Relaxed surfaces of ZrLu2N3 (P-3m1)

Miller indices refer to the conventional cell with roughly a = 3.3 Å, c = 8.2 Å. A slab's termination, or an adsorbate's site, needn't be the most stable one. Unless it was free, the lattice is the bulk crystal's, which may come from another functional.

A (10-12) slab (10 Lu, 15 N and 5 Zr atoms), relaxed in r2SCAN:
30
Lattice="3.2996 0 0 0 9.9283 0 0 0 24.6557" pbc="T T F"
Lu 1.65 1.672 7.69
N 0 3.325 7.661
Lu 1.65 4.981 7.708
N 0 6.704 7.731
N 0 9.834 7.682
Zr 1.65 8.274 7.827
N 1.65 1.67 9.94
N 1.65 8.258 9.936
Lu 0 0.04 10.029
Lu 0 3.347 10.012
N 1.65 5.017 9.963
Zr 0 6.6 10.053
N 0 0.029 12.328
Lu 1.65 1.706 12.338
N 0 3.369 12.337
Zr 1.65 4.993 12.328
N 0 6.618 12.319
Lu 1.65 8.281 12.318
Lu 0 0.019 14.627
Zr 0 3.387 14.603
Lu 0 6.64 14.644
N 1.65 1.729 14.72
N 1.65 4.97 14.693
N 1.65 8.316 14.715
Zr 1.65 1.713 16.829
N 0 3.283 16.925
Lu 1.65 5.006 16.948
N 0 0.153 16.974
N 0 6.662 16.994
Lu 1.65 8.315 16.966

A (10-13) slab (12 Lu, 18 N and 6 Zr atoms), relaxed in r2SCAN with the first 14 atoms held:
36
Lattice="3.2996 0 0 1.6498 11.8067 0 0 0 26.6631" pbc="T T F"
N 1.65 7.163 11.184
Lu 3.3 8.821 11.55
N 1.65 10.448 11.882
Lu 1.65 0.268 12.215
N 3.3 1.927 12.581
Zr 1.65 3.507 12.865
N 3.3 5.088 13.148
Lu 1.65 6.747 13.515
N 3.3 8.373 13.847
Lu 1.65 10 14.18
N 3.3 11.659 14.546
Zr 3.3 1.433 14.83
N 1.65 3.013 15.113
Lu 3.3 4.672 15.479
Lu 1.65 1.375 7.652
N 3.3 2.842 7.975
Lu 1.65 4.49 8.377
N 3.3 6.087 8.692
Zr 1.65 7.599 9.096
N 3.3 9.145 9.282
Lu 1.65 10.798 9.535
N 1.65 0.719 9.799
Lu 3.3 2.337 10.279
N 1.65 3.998 10.577
Zr 3.3 5.542 10.955
N 1.65 6.292 15.851
Lu 3.3 7.905 16.105
N 1.65 9.59 16.529
Zr 3.3 11.236 16.928
N 3.3 0.986 17.015
Lu 1.65 2.635 17.404
N 3.3 4.201 17.739
Lu 1.65 5.849 18.082
N 3.3 7.458 18.386
Zr 1.65 9.122 18.628
N 3.3 10.383 18.808
